Relaxed structures from a DFT study of HI adsorbed on Si-terminated TiSi(210) (axes b < c < a)

They can include metastable forms and reference structures, such as a clean host or a free molecule. Learned potentials proposed many of the starting structures, and made any amorphous part.

A slab (HISi32Ti32), relaxed in rev-vdW-DF2 with the first 36 atoms held:
66
Lattice="10.9641 0 0 -4.5495 8.8918 0 0 0 25" pbc="T T F"
Si -0.157 1.901 6
Si 4.657 3.206 6
Si -2.432 6.347 6
Si 2.382 7.652 6
Ti 2.087 3.151 6.142
Ti 6.984 4.295 6.142
Ti -0.188 7.597 6.142
Ti 4.709 8.741 6.142
Ti 1.447 0.019 6.636
Ti 6.344 1.162 6.636
Ti -0.828 4.465 6.636
Ti 4.069 5.608 6.636
Si 3.774 1.107 6.778
Si 8.588 2.413 6.778
Si 1.499 5.553 6.778
Si 6.313 6.859 6.778
Si 8.401 0.67 8.426
Si 2.251 1.975 8.426
Si 6.126 5.116 8.426
Si -0.024 6.421 8.426
Ti -0.319 1.92 8.568
Ti 4.578 3.064 8.568
Ti -2.594 6.366 8.568
Ti 2.303 7.51 8.568
Ti 7.73 3.234 9.062
Ti 1.663 4.377 9.062
Ti 5.455 7.68 9.062
Ti -0.612 8.823 9.062
Si 6.182 1.181 9.204
Si -0.907 4.322 9.204
Si 3.907 5.627 9.204
Si -3.182 8.768 9.204
Si -0.155 0.744 10.852
Si 3.72 3.885 10.852
Si -2.43 5.19 10.852
Si 1.445 8.331 10.852
Ti 8.229 0.698 11.029
Ti 2.173 1.82 11.038
Ti 5.956 5.143 11.043
Ti -0.101 6.267 11.039
Ti 5.324 1.998 11.509
Ti -0.748 3.14 11.509
Ti 3.041 6.446 11.508
Ti -3.027 7.586 11.51
Si 7.624 3.133 11.65
Si 1.52 4.344 11.624
Si 5.343 7.586 11.626
Si -0.757 8.789 11.624
Ti -0.212 0.633 13.35
Ti 1.307 8.358 13.349
Ti 3.587 3.926 13.353
Ti -2.49 5.083 13.353
Si 1.311 2.728 13.523
Si 6.173 3.925 13.516
Si -0.971 7.17 13.528
Si 3.897 8.37 13.494
Ti 2.928 0.821 13.766
Ti 0.667 5.275 13.766
Ti 5.588 6.354 13.77
Ti 7.873 1.913 13.859
Si 5.205 1.843 14.166
Si -0.922 3.202 14.176
Si 2.961 6.292 14.187
Si -3.215 7.63 14.191
I 7.495 1.604 16.697
H 8.944 1.849 17.48

A slab (HISi32Ti32), relaxed in rev-vdW-DF2 with the first 36 atoms held:
66
Lattice="10.9641 0 0 -4.5495 8.8918 0 0 0 25" pbc="T T F"
Si -0.157 1.901 6
Si 4.657 3.206 6
Si -2.432 6.347 6
Si 2.382 7.652 6
Ti 2.087 3.151 6.142
Ti 6.984 4.295 6.142
Ti -0.188 7.597 6.142
Ti 4.709 8.741 6.142
Ti 1.447 0.019 6.636
Ti 6.344 1.162 6.636
Ti -0.828 4.465 6.636
Ti 4.069 5.608 6.636
Si 3.774 1.107 6.778
Si 8.588 2.413 6.778
Si 1.499 5.553 6.778
Si 6.313 6.859 6.778
Si 8.401 0.67 8.426
Si 2.251 1.975 8.426
Si 6.126 5.116 8.426
Si -0.024 6.421 8.426
Ti -0.319 1.92 8.568
Ti 4.578 3.064 8.568
Ti -2.594 6.366 8.568
Ti 2.303 7.51 8.568
Ti 7.73 3.234 9.062
Ti 1.663 4.377 9.062
Ti 5.455 7.68 9.062
Ti -0.612 8.823 9.062
Si 6.182 1.181 9.204
Si -0.907 4.322 9.204
Si 3.907 5.627 9.204
Si -3.182 8.768 9.204
Si -0.155 0.744 10.852
Si 3.72 3.885 10.852
Si -2.43 5.19 10.852
Si 1.445 8.331 10.852
Ti 8.229 0.699 11.03
Ti 2.173 1.82 11.038
Ti 5.956 5.143 11.043
Ti -0.101 6.268 11.039
Ti 5.322 1.999 11.508
Ti -0.75 3.138 11.51
Ti 3.042 6.446 11.509
Ti -3.025 7.586 11.511
Si 7.622 3.134 11.65
Si 1.519 4.344 11.625
Si 5.344 7.586 11.626
Si -0.755 8.79 11.625
Ti -0.208 0.631 13.348
Ti 1.312 8.361 13.35
Ti 3.592 3.922 13.353
Ti -2.492 5.09 13.352
Si 1.315 2.727 13.525
Si 6.176 3.923 13.524
Si -0.966 7.172 13.53
Si 3.899 8.371 13.496
Ti 2.937 0.826 13.767
Ti 0.673 5.28 13.768
Ti 5.594 6.355 13.767
Ti 7.872 1.912 13.858
Si 5.219 1.839 14.168
Si -0.919 3.212 14.171
Si 2.967 6.292 14.188
Si -3.21 7.633 14.191
I 8.16 1.794 16.733
H 6.75 1.217 17.387

A slab (HISi32Ti32), relaxed in rev-vdW-DF2 with the first 36 atoms held:
66
Lattice="10.9641 0 0 -4.5495 8.8918 0 0 0 25" pbc="T T F"
Si -0.157 1.901 6
Si 4.657 3.206 6
Si -2.432 6.347 6
Si 2.382 7.652 6
Ti 2.087 3.151 6.142
Ti 6.984 4.295 6.142
Ti -0.188 7.597 6.142
Ti 4.709 8.741 6.142
Ti 1.447 0.019 6.636
Ti 6.344 1.162 6.636
Ti -0.828 4.465 6.636
Ti 4.069 5.608 6.636
Si 3.774 1.107 6.778
Si 8.588 2.413 6.778
Si 1.499 5.553 6.778
Si 6.313 6.859 6.778
Si 8.401 0.67 8.426
Si 2.251 1.975 8.426
Si 6.126 5.116 8.426
Si -0.024 6.421 8.426
Ti -0.319 1.92 8.568
Ti 4.578 3.064 8.568
Ti -2.594 6.366 8.568
Ti 2.303 7.51 8.568
Ti 7.73 3.234 9.062
Ti 1.663 4.377 9.062
Ti 5.455 7.68 9.062
Ti -0.612 8.823 9.062
Si 6.182 1.181 9.204
Si -0.907 4.322 9.204
Si 3.907 5.627 9.204
Si -3.182 8.768 9.204
Si -0.155 0.744 10.852
Si 3.72 3.885 10.852
Si -2.43 5.19 10.852
Si 1.445 8.331 10.852
Ti 8.23 0.697 11.043
Ti 2.174 1.822 11.039
Ti 5.954 5.145 11.029
Ti -0.102 6.266 11.038
Ti 5.317 2 11.509
Ti -0.75 3.14 11.511
Ti 3.048 6.445 11.508
Ti -3.024 7.584 11.51
Si 7.619 3.14 11.626
Si 1.52 4.344 11.625
Si 5.347 7.58 11.65
Si -0.756 8.79 11.625
Ti 3.586 3.916 13.35
Ti -2.483 5.077 13.348
Ti -0.218 0.644 13.352
Ti 1.317 8.368 13.353
Si 1.308 2.727 13.53
Si 6.174 3.925 13.496
Si -0.96 7.173 13.525
Si 3.901 8.369 13.524
Ti 2.947 0.834 13.768
Ti 7.868 1.91 13.767
Ti 0.663 5.272 13.767
Ti 5.597 6.358 13.858
Si 5.242 1.846 14.188
Si -0.936 3.187 14.191
Si 2.944 6.285 14.169
Si -3.195 7.659 14.172
I 5.887 6.235 16.733
H 4.477 5.663 17.393

A slab (HISi32Ti32), relaxed in rev-vdW-DF2 with the first 36 atoms held:
66
Lattice="10.9641 0 0 -4.5495 8.8918 0 0 0 25" pbc="T T F"
Si -0.157 1.901 6
Si 4.657 3.206 6
Si -2.432 6.347 6
Si 2.382 7.652 6
Ti 2.087 3.151 6.142
Ti 6.984 4.295 6.142
Ti -0.188 7.597 6.142
Ti 4.709 8.741 6.142
Ti 1.447 0.019 6.636
Ti 6.344 1.162 6.636
Ti -0.828 4.465 6.636
Ti 4.069 5.608 6.636
Si 3.774 1.107 6.778
Si 8.588 2.413 6.778
Si 1.499 5.553 6.778
Si 6.313 6.859 6.778
Si 8.401 0.67 8.426
Si 2.251 1.975 8.426
Si 6.126 5.116 8.426
Si -0.024 6.421 8.426
Ti -0.319 1.92 8.568
Ti 4.578 3.064 8.568
Ti -2.594 6.366 8.568
Ti 2.303 7.51 8.568
Ti 7.73 3.234 9.062
Ti 1.663 4.377 9.062
Ti 5.455 7.68 9.062
Ti -0.612 8.823 9.062
Si 6.182 1.181 9.204
Si -0.907 4.322 9.204
Si 3.907 5.627 9.204
Si -3.182 8.768 9.204
Si -0.155 0.744 10.852
Si 3.72 3.885 10.852
Si -2.43 5.19 10.852
Si 1.445 8.331 10.852
Ti 8.23 0.697 11.037
Ti 2.174 1.82 11.029
Ti 5.955 5.143 11.037
Ti -0.101 6.267 11.044
Ti 5.318 2 11.509
Ti -0.749 3.139 11.508
Ti 3.041 6.442 11.512
Ti -3.02 7.592 11.508
Si 7.621 3.137 11.625
Si 1.521 4.341 11.625
Si 5.343 7.582 11.626
Si -0.756 8.796 11.648
Ti -0.217 0.622 13.349
Ti 3.594 3.911 13.35
Ti -2.478 5.063 13.353
Ti 1.321 8.351 13.354
Si 1.312 2.712 13.497
Si 6.184 3.914 13.521
Si -0.962 7.158 13.516
Si 3.902 8.358 13.527
Ti 7.874 1.902 13.766
Ti 0.666 5.262 13.77
Ti 5.583 6.341 13.765
Ti 2.951 0.82 13.86
Si 5.262 1.83 14.178
Si -0.925 3.171 14.187
Si 2.962 6.273 14.192
Si -3.221 7.593 14.165
I 2.477 0.682 16.697
H 3.515 1.714 17.491
